Relaxed structures from a DFT study of randomly placed Al atoms on Pd sites in PdAl (P213); 6.2 per 100 lattice sites, or 12% of the Pd sites

They can include metastable forms, forms that only their symmetry keeps from distorting, and reference structures, such as a clean host or a free molecule. Many lattices were held, and may come from another functional. Learned potentials proposed many of the starting structures, and made any amorphous part.

A periodic cell (108 Al and 84 Pd atoms), relaxed in PBEsol with the lattice free:
192
Lattice="-0.0229 -9.7633 -9.7553 0.0056 -9.7824 9.7744 -14.6232 -0.0129 -0.0214" pbc="T T T"
Pd -4.311 -9.086 -9.068
Pd -13.974 -8.981 -8.979
Al -1.811 -9.14 -8.124
Al -11.436 -9.036 -8.099
Al -5.64 -11.444 -8.019
Al -6.642 -8.874 -7.988
Pd -7.959 -10.539 -6.666
Pd -12.916 -10.508 -6.624
Pd -3.328 -10.527 -6.636
Al -9.004 -8.122 -6.601
Al -4.159 -8.06 -6.595
Al -13.822 -8.127 -6.493
Al -0.793 -10.431 -5.781
Pd -1.714 -7.994 -5.756
Pd -11.427 -12.996 -5.669
Al -10.486 -10.573 -5.687
Pd -6.585 -12.921 -5.647
Pd -11.473 -8.079 -5.607
Pd -6.59 -8.033 -5.604
Al -10.469 -5.771 -5.649
Pd -1.707 -12.847 -5.527
Al -5.689 -10.487 -5.496
Al -0.757 -5.605 -5.453
Al -12.846 -11.532 -4.28
Al -8.112 -6.593 -4.253
Al -3.331 -11.428 -4.172
Pd -9.026 -9.096 -4.216
Pd -4.169 -8.992 -4.162
Al -3.223 -6.565 -4.15
Pd -4.154 -4.194 -4.16
Pd -13.982 -13.937 -4.13
Pd -9.046 -13.921 -4.144
Pd -4.221 -13.919 -4.142
Al -8.086 -11.486 -4.13
Pd -13.92 -9.219 -4.07
Al -12.927 -6.583 -4.106
Al -1.742 -8.946 -3.373
Al -11.401 -9.004 -3.266
Al -6.593 -4.144 -3.348
Pd -10.508 -16.329 -3.163
Al -11.462 -13.896 -3.187
Al -6.605 -13.897 -3.196
Al -1.809 -13.936 -3.246
Pd -10.532 -11.492 -3.168
Al -0.707 -11.487 -3.208
Al -6.59 -9.005 -3.191
Al -1.666 -4.168 -3.179
Pd -5.633 -11.484 -3.129
Pd -0.744 -6.65 -3.075
Pd -10.408 -6.582 -3.115
Pd -5.728 -6.556 -3.137
Al -11.423 -4.157 -3.058
Pd -5.649 -16.447 -3.035
Pd -13.007 -15.44 -1.756
Pd -3.131 -15.429 -1.758
Pd -3.029 -10.383 -1.751
Al -9.033 -8.192 -1.82
Al -4.002 -3.256 -1.754
Al -9.078 -3.06 -1.791
Al -9.134 -17.833 -1.701
Pd -8.038 -15.432 -1.675
Al -9.002 -12.99 -1.709
Al -4.116 -12.931 -1.694
Al -12.902 -10.565 -1.707
Pd -8.007 -10.51 -1.695
Al -4.279 -8.106 -1.723
Al -13.777 -8.023 -1.748
Pd -3.121 -5.732 -1.692
Pd -12.91 -5.633 -1.696
Al -8.038 -5.631 -1.726
Al -13.828 -3.194 -1.669
Al -13.865 -17.909 -1.608
Al -13.917 -13.107 -1.645
Al -6.609 -17.774 -0.764
Al -10.541 -15.383 -0.775
Al -5.604 -15.275 -0.775
Pd -1.746 -12.951 -0.788
Pd -6.566 -12.932 -0.762
Al -10.377 -10.547 -0.826
Pd -11.478 -17.841 -0.709
Pd -1.714 -17.786 -0.658
Al -0.81 -15.382 -0.729
Pd -11.53 -12.806 -0.656
Al -5.587 -10.496 -0.743
Pd -11.416 -8.19 -0.714
Al -1.731 -8.086 -0.726
Pd -6.744 -8.012 -0.67
Al -5.466 -5.765 -0.704
Al -10.587 -5.681 -0.67
Al -0.719 -5.549 -0.735
Pd -11.424 -3.165 -0.694
Al -6.571 -3.243 -0.714
Pd -1.684 -3.185 -0.729
Al -0.725 -0.757 -0.747
Al -0.791 -10.657 -0.612
Pd -8.877 -4.16 0.512
Pd -13.982 -9.071 0.597
Pd -8.967 -18.775 0.682
Al -3.322 -16.343 0.692
Pd -9.082 -13.853 0.729
Pd -4.142 -13.888 0.729
Al -7.95 -11.516 0.712
Pd -4.034 -9.01 0.69
Al -12.933 -6.597 0.74
Pd -13.858 -4.17 0.729
Pd -4.26 -4.047 0.714
Al -12.932 -1.681 0.744
Al -3.112 -1.705 0.721
Al -8.158 -1.64 0.675
Al -12.891 -16.386 0.766
Al -8.144 -16.267 0.768
Pd -13.985 -14.058 0.78
Al -3.213 -11.436 0.754
Al -9.035 -9.007 0.776
Al -3.194 -6.504 0.816
Al -13.096 -11.573 0.866
Al -8 -6.517 0.899
Pd -5.637 -16.359 1.643
Al -11.482 -14.064 1.629
Pd -0.73 -6.638 1.65
Pd -10.489 -16.41 1.711
Al -6.55 -13.893 1.66
Al -1.772 -13.8 1.701
Al -10.486 -11.521 1.714
Pd -5.582 -11.486 1.72
Al -11.634 -8.98 1.71
Al -6.405 -9.041 1.738
Pd -10.433 -6.727 1.698
Al -11.366 -4.17 1.66
Al -1.678 -4.113 1.685
Pd -10.455 -1.739 1.688
Pd -0.702 -1.737 1.699
Al -0.796 -16.418 1.801
Pd -0.783 -11.475 1.798
Pd -5.556 -6.636 1.755
Al -6.561 -4.257 1.797
Al -1.677 -9.01 1.864
Pd -8.117 -10.461 3.033
Pd -8.03 -15.385 3.144
Pd -3.085 -15.409 3.117
Pd -12.893 -5.631 3.119
Pd -12.939 -15.379 3.221
Al -14.004 -13.028 3.219
Al -8.896 -13 3.174
Al -4.124 -12.996 3.218
Pd -12.832 -10.634 3.196
Pd -3.17 -10.532 3.204
Al -13.891 -8.097 3.192
Al -4.066 -8.106 3.221
Pd -8.051 -5.636 3.248
Pd -3.137 -5.603 3.18
Al -4.074 -3.254 3.235
Al -13.83 -3.216 3.171
Al -8.962 -3.224 3.153
Al -8.99 -8.037 3.336
Al -0.725 -5.561 3.996
Al -5.606 -15.428 4.094
Pd -6.586 -12.925 4.13
Al -5.641 -10.549 4.121
Pd -11.492 -8.066 4.135
Al -10.5 -5.652 4.114
Al -11.473 -12.971 4.183
Pd -1.736 -12.965 4.212
Al -0.756 -10.53 4.204
Al -10.479 -10.403 4.178
Pd -6.561 -8.061 4.167
Al -5.641 -5.662 4.171
Pd -1.682 -7.985 4.293
Pd -13.79 -13.909 5.623
Pd -9.12 -13.925 5.57
Al -8.091 -11.448 5.6
Pd -4.131 -9.088 5.603
Pd -13.94 -8.947 5.639
Al -3.331 -6.577 5.594
Al -12.831 -6.526 5.573
Al -3.214 -11.496 5.656
Al -13.015 -11.393 5.685
Pd -9.016 -9.033 5.65
Al -8.059 -6.573 5.684
Pd -10.548 -11.492 6.494
Al -6.53 -9.108 6.456
Al -0.722 -6.671 6.536
Pd -5.627 -11.587 6.644
Pd -0.725 -11.542 6.636
Al -1.695 -9.173 6.601
Al -11.462 -8.986 6.57
Pd -8.005 -10.425 8.041
Al -3.994 -8.138 8.017
Pd -3.158 -10.557 8.074
Pd -12.895 -10.506 8.065
Al -5.593 -10.523 8.909
Al -10.501 -10.52 8.993

A periodic cell (108 Al and 84 Pd atoms), relaxed in PBEsol with the lattice free:
192
Lattice="4.8664 -9.7474 4.8706 14.6526 4.8924 -0.0158 -0.0099 4.8742 14.6226" pbc="T T T"
Al 11.377 3.286 0.718
Pd 5.729 0.731 0.786
Pd 8.987 3.161 1.585
Pd 13.898 3.248 1.561
Pd 4.25 -1.703 1.786
Al 3.365 0.772 1.773
Al 8.129 0.755 1.76
Al 12.866 0.855 1.751
Pd 1.671 -0.668 3.028
Al 10.509 1.737 3.036
Al 10.476 -3.235 3.147
Pd 11.469 -0.734 3.13
Pd 11.472 4.159 3.116
Al 5.548 -3.326 3.223
Al 6.488 -0.758 3.169
Al 16.353 -0.666 3.237
Al 5.667 1.823 3.205
Al 15.295 1.826 3.167
Al 4.258 -5.653 4.147
Al 8.973 -5.623 4.104
Pd 3.062 -3.303 4.108
Pd 7.975 -3.084 4.146
Pd 12.932 -3.134 4.076
Pd 17.811 -3.039 4.12
Al 9.063 -0.808 4.095
Al 13.762 -0.697 4.142
Al 9.044 4.131 4.083
Al 13.901 4.173 4.057
Al 3.937 -0.82 4.196
Pd 8.177 1.636 4.172
Pd 3.216 1.738 4.186
Pd 12.828 1.708 4.173
Al 11.366 -1.786 5.535
Pd 5.606 0.639 5.461
Pd 15.355 0.6 5.524
Al 6.619 3.122 5.523
Al 11.537 3.338 5.51
Al 5.694 -9.002 5.622
Pd 5.598 -4.126 5.646
Pd 10.434 -4.134 5.575
Pd 15.297 -4.007 5.631
Al 1.664 -1.75 5.618
Pd 0.783 0.674 5.596
Al 10.481 0.8 5.616
Al 11.367 -6.5 5.67
Al 6.648 -6.411 5.653
Al 6.55 -1.731 5.747
Al 16.468 -1.72 5.779
Al 12.889 -4.194 6.504
Al 17.754 -4.098 6.543
Al 13.054 5.691 6.479
Pd 4.265 -6.701 6.576
Pd 9.024 -6.539 6.602
Al 3.191 -4.165 6.559
Al 8.092 -4.065 6.581
Pd 4.124 -1.753 6.596
Pd 9.065 -1.616 6.58
Al 3.235 0.754 6.563
Al 7.938 0.76 6.588
Al 13.019 0.919 6.614
Pd 9.178 3.071 6.568
Pd 13.909 3.235 6.578
Al 13.902 -1.673 6.652
Pd 4.287 3.164 6.656
Pd 11.564 -0.681 7.872
Pd 1.759 -0.758 8.005
Al 0.805 1.648 8.044
Al 6.468 4.21 8.002
Pd 6.632 -5.577 8.069
Pd 11.481 -5.553 8.069
Al 5.641 -3.202 8.094
Al 10.509 -3.162 8.08
Al 15.416 -3.207 8.147
Pd 6.591 -0.752 8.073
Pd 16.268 -0.694 8.053
Al 5.568 1.551 8.062
Al 15.4 1.707 8.051
Al 11.523 4.184 8.06
Al 5.681 -7.996 8.2
Al 10.452 1.636 8.224
Pd 12.938 -3.118 8.938
Al 4.13 -5.629 8.953
Al 9.019 -5.599 9.034
Pd 3.156 -3.175 8.986
Pd 8.076 -3.15 9.033
Pd 17.814 -3.116 8.986
Al 4.114 -0.793 9.022
Al 9.014 -0.743 8.987
Pd 3.157 1.693 9.039
Pd 7.96 1.764 9.007
Pd 12.877 1.841 9.017
Al 8.97 4.051 8.973
Al 14.069 4.131 8.978
Pd 12.961 6.517 8.978
Al 3.982 4.094 9.094
Al 13.831 -0.682 9.158
Pd 10.434 5.6 10.268
Pd 5.64 -4.168 10.45
Al 6.611 -6.553 10.537
Al 6.548 -1.689 10.503
Al 11.439 -1.693 10.496
Al 16.335 -1.624 10.493
Pd 5.588 0.709 10.48
Pd 10.478 0.694 10.526
Pd 15.365 0.766 10.487
Al 1.663 3.202 10.544
Al 16.369 3.199 10.478
Pd 15.425 5.627 10.479
Pd 10.546 -4.185 10.569
Pd 15.394 -4.129 10.557
Al 6.508 3.145 10.592
Al 11.417 3.145 10.62
Al 13.004 -4.177 11.308
Al 17.884 0.711 11.268
Al 8.061 5.545 11.348
Al 12.967 5.575 11.283
Al 8.1 -4.132 11.428
Pd 8.999 -1.688 11.419
Pd 18.828 -1.705 11.423
Al 3.224 0.747 11.433
Al 8.06 0.75 11.412
Pd 9.016 3.144 11.435
Pd 13.923 3.174 11.387
Pd 4.154 -1.786 11.542
Al 12.946 0.779 11.469
Pd 4.121 3.183 11.512
Pd 13.893 7.987 11.53
Pd 13.887 -1.724 11.561
Al 10.435 6.537 12.766
Pd 6.583 -5.615 12.906
Al 5.764 -3.208 12.858
Al 10.377 -3.047 12.947
Al 15.566 -2.969 12.862
Pd 11.513 -0.757 12.948
Pd 6.59 -0.711 12.888
Pd 16.455 -0.533 12.936
Al 5.645 1.701 12.935
Al 15.305 1.738 12.911
Pd 16.405 4.113 12.881
Pd 6.601 4.272 12.924
Pd 11.523 4.269 12.907
Al 15.521 6.566 12.894
Al 10.522 1.676 12.952
Pd 1.667 4.187 13
Al 13.957 4.131 13.701
Al 12.974 -3.054 13.801
Al 4.17 -0.638 13.834
Al 17.873 1.704 13.828
Al 9.031 4.051 13.827
Al 12.912 6.628 13.829
Al 13.853 9.146 13.808
Pd 8.024 -3.155 13.931
Al 18.829 -0.891 13.858
Al 8.971 -0.736 13.85
Al 13.95 -0.561 13.873
Pd 3.195 1.745 13.896
Pd 8.046 1.705 13.868
Al 4.102 4.159 13.922
Al 7.941 6.599 13.855
Pd 12.917 1.811 14.015
Pd 10.493 -4.188 15.238
Pd 10.455 5.666 15.225
Pd 5.477 -4.143 15.266
Al 6.524 -1.664 15.339
Al 16.326 -1.645 15.316
Pd 5.613 0.745 15.349
Pd 10.444 0.727 15.337
Al 6.543 3.167 15.253
Al 11.281 3.213 15.328
Al 16.382 3.276 15.294
Al 11.329 -1.693 15.399
Pd 15.406 0.874 15.38
Al 1.693 3.045 15.386
Pd 15.205 5.538 15.38
Pd 13.841 -1.771 16.222
Al 3.195 0.777 16.247
Al 8.001 -4.119 16.315
Pd 4.072 -1.708 16.257
Pd 8.957 -1.709 16.321
Al 12.866 0.611 16.286
Al 8.044 0.764 16.296
Al 13.871 3.143 16.27
Pd 8.927 3.182 16.333
Al 17.808 0.74 16.383
Al 5.594 -3.158 17.675
Al 10.28 -3.222 17.791
Pd 11.446 -0.861 17.804
Pd 16.314 -0.826 17.752
Pd 6.589 -0.744 17.751
Al 15.387 1.637 17.837
Al 13.887 -0.65 18.685
Pd 7.889 -3.176 18.842

A periodic cell (108 Al and 84 Pd atoms), relaxed in PBEsol with the lattice free:
192
Lattice="-0.0123 -9.7416 -9.7543 0.0086 -9.7537 9.7665 -14.6399 -4.8766 -0.0126" pbc="T T T"
Pd -13.884 -13.907 -9.071
Al -3.25 -11.553 -8.885
Al -1.67 -9.049 -8.209
Al -11.455 -13.871 -8.087
Pd -0.738 -11.51 -8.058
Pd -5.723 -11.421 -8.063
Al -6.685 -13.753 -7.945
Pd -8.035 -15.377 -6.651
Al -13.886 -13.072 -6.714
Pd -12.927 -15.379 -6.554
Al -9.149 -13.015 -6.553
Pd -3.092 -10.389 -6.576
Al -4.221 -8.089 -6.624
Al -4.167 -12.905 -6.539
Al -7.994 -10.451 -6.545
Al -0.715 -10.58 -5.715
Al -10.544 -15.366 -5.646
Al -5.714 -15.218 -5.629
Pd -11.637 -12.831 -5.587
Pd -6.69 -12.725 -5.607
Al -10.506 -10.513 -5.553
Al -5.49 -10.482 -5.582
Pd -6.62 -8.137 -5.624
Al -1.728 -8.046 -5.637
Pd -1.749 -12.88 -5.504
Al -12.845 -16.43 -4.152
Al -8.216 -16.288 -4.218
Al -3.118 -16.264 -4.156
Al -13.93 -13.935 -4.151
Pd -9.048 -13.872 -4.17
Pd -13.899 -8.956 -4.203
Pd -9.002 -9.037 -4.194
Pd -4.069 -8.971 -4.156
Pd -13.958 -18.727 -4.121
Pd -4.211 -13.94 -4.123
Al -3.298 -11.438 -4.134
Al -3.215 -6.517 -4.093
Al -12.922 -11.363 -3.997
Al -8.096 -11.425 -3.966
Al -11.443 -18.766 -3.219
Pd -10.513 -16.307 -3.17
Al -5.674 -16.305 -3.176
Pd -0.715 -16.339 -3.162
Al -1.727 -13.992 -3.166
Al -6.617 -13.72 -3.202
Al -11.412 -8.959 -3.178
Al -6.553 -8.996 -3.162
Pd -0.699 -6.702 -3.239
Pd -5.587 -6.637 -3.215
Al -1.676 -4.222 -3.179
Al -11.362 -13.851 -3.138
Al -0.744 -11.503 -3.135
Pd -10.492 -11.445 -3.128
Pd -5.596 -11.421 -3.11
Al -1.787 -8.961 -3.07
Al -9.01 -17.779 -1.858
Pd -13.025 -15.331 -1.848
Pd -7.939 -15.341 -1.805
Al -4.054 -3.325 -1.761
Pd -12.951 -20.237 -1.746
Pd -3.227 -15.377 -1.691
Al -9.001 -12.928 -1.652
Al -4.12 -12.948 -1.662
Pd -12.909 -10.454 -1.677
Pd -3.124 -10.522 -1.7
Al -13.843 -8.106 -1.663
Al -8.974 -8.063 -1.679
Al -4.133 -8.109 -1.65
Pd -3.117 -5.652 -1.704
Pd -7.999 -5.529 -1.702
Pd -8.118 -20.266 -1.628
Al -13.825 -17.868 -1.612
Al -4.194 -17.718 -1.575
Al -13.877 -12.888 -1.572
Pd -8.015 -10.441 -1.65
Al -5.566 -5.729 -0.895
Al -10.594 -20.312 -0.782
Pd -1.742 -17.862 -0.778
Al -10.513 -15.373 -0.785
Pd -1.676 -12.907 -0.782
Al -10.53 -5.635 -0.784
Al -0.732 -5.613 -0.754
Pd -1.747 -3.045 -0.816
Al -5.766 -20.146 -0.679
Pd -11.384 -17.805 -0.717
Pd -6.731 -17.764 -0.738
Al -0.772 -15.4 -0.73
Al -5.624 -15.328 -0.676
Pd -11.472 -12.911 -0.719
Pd -6.594 -12.876 -0.728
Al -10.504 -10.494 -0.74
Al -5.616 -10.498 -0.692
Al -0.755 -10.48 -0.654
Pd -11.449 -8.025 -0.732
Pd -1.693 -8.035 -0.702
Al -6.577 -3.229 -0.741
Pd -6.585 -8.005 -0.598
Al -12.955 -21.205 0.637
Al -8.171 -21.243 0.724
Pd -4.117 -18.862 0.673
Al -9.045 -18.676 0.675
Al -12.937 -16.3 0.714
Al -8.02 -16.145 0.735
Pd -13.903 -13.902 0.75
Pd -9.054 -13.878 0.7
Pd -4.083 -13.894 0.742
Pd -13.932 -9.024 0.73
Pd -9.023 -9.04 0.742
Al -8.211 -6.562 0.687
Pd -4.359 -4.222 0.71
Pd -9.024 -4.131 0.705
Pd -13.906 -18.813 0.791
Al -3.14 -16.33 0.767
Al -12.951 -11.416 0.778
Al -8.08 -11.442 0.789
Al -3.199 -11.425 0.751
Pd -4.19 -8.958 0.775
Al -12.929 -6.577 0.751
Al -3.09 -6.543 0.755
Al -6.523 -13.896 1.572
Al -11.514 -18.705 1.672
Al -6.498 -18.678 1.684
Pd -10.423 -16.384 1.669
Pd -5.592 -16.332 1.684
Al -11.442 -13.869 1.654
Al -1.662 -13.883 1.697
Pd -0.734 -11.48 1.689
Pd -10.504 -11.442 1.698
Al -6.593 -9.123 1.734
Al -11.443 -8.994 1.667
Al -1.699 -8.967 1.677
Pd -10.499 -6.587 1.715
Al -5.632 -6.588 1.687
Pd -0.715 -6.56 1.733
Al -1.714 -4.129 1.69
Pd -10.497 -21.129 1.771
Pd -0.665 -16.341 1.837
Pd -5.592 -11.521 1.841
Pd -12.875 -15.334 3.137
Al -3.961 -12.968 3.133
Pd -3.183 -10.446 3.15
Pd -3.273 -5.587 3.126
Al -12.985 -20.258 3.165
Al -13.882 -17.684 3.197
Pd -3.127 -15.453 3.177
Pd -7.976 -15.226 3.172
Al -9.146 -12.95 3.158
Al -13.864 -12.928 3.191
Pd -8.003 -10.596 3.239
Pd -12.922 -10.479 3.169
Al -13.87 -8.112 3.194
Al -8.986 -8.117 3.161
Al -8.993 -17.643 3.277
Al -4.101 -8.067 3.263
Al -0.746 -10.408 3.959
Pd -11.449 -17.86 4.108
Al -5.579 -15.499 4.097
Al -10.489 -15.363 4.108
Al -6.598 -12.892 4.06
Al -10.524 -10.539 4.111
Pd -11.423 -8.085 4.115
Pd -1.697 -8.008 4.128
Al -0.758 -5.597 4.109
Al -0.827 -15.266 4.213
Pd -11.499 -12.93 4.157
Al -5.61 -10.358 4.178
Pd -6.568 -7.953 4.194
Pd -1.659 -12.826 4.28
Pd -4.208 -13.88 5.518
Al -3.301 -11.392 5.511
Al -12.768 -16.308 5.575
Al -8.034 -16.305 5.636
Pd -13.954 -14.025 5.588
Pd -8.951 -13.88 5.564
Al -12.975 -11.449 5.614
Pd -9.022 -9.056 5.559
Al -8.089 -11.433 5.707
Pd -4.201 -8.921 5.755
Al -6.535 -13.953 6.512
Al -11.443 -13.899 6.526
Al -0.675 -11.457 6.507
Al -1.711 -8.907 6.507
Pd -10.408 -16.336 6.589
Pd -10.515 -11.482 6.563
Al -6.636 -9.109 6.586
Pd -5.546 -11.49 6.734
Pd -12.95 -15.41 7.976
Al -13.876 -12.983 8.02
Al -9.125 -12.981 8.024
Al -3.16 -10.477 8.086
Pd -11.489 -12.971 9.007
Al -0.629 -10.528 9.066

A periodic cell (96 Al and 96 Pd atoms), relaxed in PBEsol with the lattice free:
192
Lattice="0.0014 -9.6889 -9.6919 -0.0012 -9.6881 9.6912 -14.5584 0.0002 0.0019" pbc="T T T"
Pd -13.837 -8.969 -8.971
Pd -8.984 -8.97 -8.971
Pd -4.132 -8.97 -8.972
Al -11.376 -8.935 -8.022
Al -6.523 -8.935 -8.022
Al -1.67 -8.935 -8.023
Pd -12.851 -10.408 -6.548
Pd -7.998 -10.408 -6.549
Pd -3.145 -10.408 -6.549
Al -13.803 -8.02 -6.513
Al -8.951 -8.02 -6.513
Al -4.098 -8.02 -6.514
Pd -11.411 -12.83 -5.564
Pd -6.559 -12.83 -5.564
Pd -1.706 -12.83 -5.565
Al -10.458 -10.443 -5.6
Al -5.606 -10.443 -5.6
Al -0.753 -10.443 -5.601
Pd -11.411 -7.986 -5.564
Pd -6.559 -7.986 -5.564
Pd -1.706 -7.986 -5.565
Al -10.458 -5.599 -5.6
Al -5.605 -5.599 -5.6
Al -0.753 -5.599 -5.601
Pd -13.838 -13.813 -4.125
Pd -8.985 -13.814 -4.125
Pd -4.132 -13.814 -4.126
Al -12.886 -11.357 -4.09
Al -8.034 -11.358 -4.091
Al -3.181 -11.358 -4.091
Pd -13.838 -8.969 -4.125
Pd -8.985 -8.969 -4.125
Pd -4.132 -8.969 -4.126
Al -12.886 -6.513 -4.09
Al -8.034 -6.513 -4.091
Al -3.181 -6.513 -4.091
Pd -13.838 -4.125 -4.125
Pd -8.985 -4.125 -4.125
Pd -4.132 -4.125 -4.126
Al -11.376 -13.779 -3.176
Al -6.524 -13.779 -3.177
Al -1.671 -13.779 -3.177
Al -11.377 -8.934 -3.176
Al -6.524 -8.934 -3.177
Al -1.671 -8.934 -3.177
Al -11.376 -4.09 -3.176
Al -6.524 -4.09 -3.177
Al -1.671 -4.09 -3.177
Pd -10.426 -11.39 -3.141
Pd -5.573 -11.39 -3.142
Pd -0.72 -11.39 -3.143
Pd -10.426 -6.546 -3.141
Pd -5.573 -6.546 -3.142
Pd -0.72 -6.546 -3.143
Pd -12.851 -15.252 -1.703
Pd -7.998 -15.252 -1.703
Pd -3.146 -15.252 -1.704
Al -13.804 -12.864 -1.667
Al -8.951 -12.864 -1.668
Al -4.098 -12.864 -1.668
Pd -12.852 -10.407 -1.702
Pd -7.999 -10.407 -1.703
Pd -3.146 -10.407 -1.704
Al -13.804 -8.02 -1.667
Al -8.951 -8.02 -1.668
Al -4.099 -8.02 -1.668
Pd -12.851 -5.563 -1.702
Pd -7.999 -5.563 -1.703
Pd -3.146 -5.563 -1.704
Al -13.804 -3.175 -1.667
Al -8.951 -3.176 -1.667
Al -4.098 -3.176 -1.668
Al -10.459 -15.287 -0.754
Al -5.606 -15.287 -0.755
Al -0.753 -15.287 -0.755
Al -10.459 -10.443 -0.754
Al -5.606 -10.443 -0.755
Al -0.753 -10.443 -0.755
Al -10.459 -5.599 -0.754
Al -5.606 -5.599 -0.755
Al -0.753 -5.599 -0.755
Al -10.459 -0.754 -0.754
Al -5.606 -0.754 -0.754
Al -0.753 -0.754 -0.755
Pd -11.412 -17.674 -0.718
Pd -6.559 -17.674 -0.719
Pd -1.706 -17.674 -0.72
Pd -11.412 -12.83 -0.718
Pd -6.559 -12.83 -0.719
Pd -1.706 -12.83 -0.719
Pd -11.412 -7.986 -0.718
Pd -6.559 -7.986 -0.719
Pd -1.706 -7.986 -0.719
Pd -11.412 -3.142 -0.718
Pd -6.559 -3.142 -0.718
Pd -1.707 -3.142 -0.719
Pd -13.838 -13.813 0.721
Pd -8.985 -13.813 0.72
Pd -4.133 -13.813 0.72
Pd -13.838 -8.969 0.721
Pd -8.985 -8.969 0.72
Pd -4.133 -8.969 0.72
Pd -13.839 -4.125 0.721
Pd -8.986 -4.125 0.721
Pd -4.133 -4.125 0.72
Al -12.887 -16.202 0.755
Al -8.034 -16.202 0.755
Al -3.181 -16.202 0.754
Al -12.887 -11.357 0.756
Al -8.034 -11.357 0.755
Al -3.181 -11.357 0.754
Al -12.887 -6.513 0.756
Al -8.034 -6.513 0.755
Al -3.181 -6.513 0.755
Al -12.887 -1.669 0.756
Al -8.034 -1.669 0.755
Al -3.182 -1.669 0.755
Pd -10.426 -16.234 1.704
Pd -5.573 -16.235 1.704
Pd -0.721 -16.234 1.703
Al -11.377 -13.779 1.669
Al -6.524 -13.779 1.669
Al -1.671 -13.778 1.668
Pd -10.426 -11.39 1.704
Pd -5.573 -11.39 1.704
Pd -0.72 -11.39 1.703
Al -11.377 -8.934 1.67
Al -6.524 -8.934 1.669
Al -1.671 -8.934 1.669
Pd -10.426 -6.546 1.705
Pd -5.574 -6.546 1.704
Pd -0.721 -6.546 1.703
Al -11.377 -4.09 1.67
Al -6.524 -4.09 1.67
Al -1.672 -4.09 1.669
Pd -10.426 -1.702 1.705
Pd -5.574 -1.702 1.704
Pd -0.721 -1.702 1.704
Pd -12.852 -15.251 3.143
Pd -7.999 -15.252 3.142
Pd -3.146 -15.252 3.142
Pd -12.852 -10.407 3.143
Pd -7.999 -10.407 3.143
Pd -3.146 -10.407 3.142
Pd -12.852 -5.563 3.144
Pd -8 -5.563 3.143
Pd -3.147 -5.563 3.142
Al -13.805 -12.864 3.179
Al -8.952 -12.864 3.178
Al -4.099 -12.864 3.177
Al -13.805 -8.019 3.179
Al -8.952 -8.02 3.178
Al -4.099 -8.02 3.178
Al -13.805 -3.175 3.179
Al -8.952 -3.175 3.179
Al -4.099 -3.176 3.178
Pd -11.412 -12.83 4.128
Pd -6.56 -12.83 4.127
Pd -1.707 -12.83 4.126
Al -10.459 -10.443 4.092
Al -5.607 -10.443 4.091
Al -0.754 -10.443 4.09
Pd -11.413 -7.986 4.128
Pd -6.56 -7.986 4.127
Pd -1.707 -7.986 4.127
Al -10.46 -5.598 4.092
Al -5.607 -5.598 4.092
Al -0.754 -5.598 4.091
Al -12.887 -11.357 5.602
Al -8.035 -11.357 5.601
Al -3.182 -11.357 5.6
Pd -13.839 -8.969 5.567
Pd -8.986 -8.969 5.566
Pd -4.133 -8.969 5.566
Al -12.888 -6.513 5.602
Al -8.035 -6.513 5.601
Al -3.182 -6.513 5.601
Pd -5.574 -11.39 6.55
Pd -0.721 -11.39 6.549
Al -11.378 -8.934 6.516
Al -6.525 -8.934 6.515
Al -1.672 -8.934 6.514
Pd -5.574 -6.546 6.55
Pd -0.721 -6.546 6.549
Pd -10.427 -11.39 6.55
Pd -10.427 -6.546 6.55
Pd -12.853 -10.407 7.989
Pd -8 -10.407 7.989
Pd -3.147 -10.407 7.988
Al -13.805 -8.019 8.025
Al -8.953 -8.02 8.024
Al -4.1 -8.02 8.023
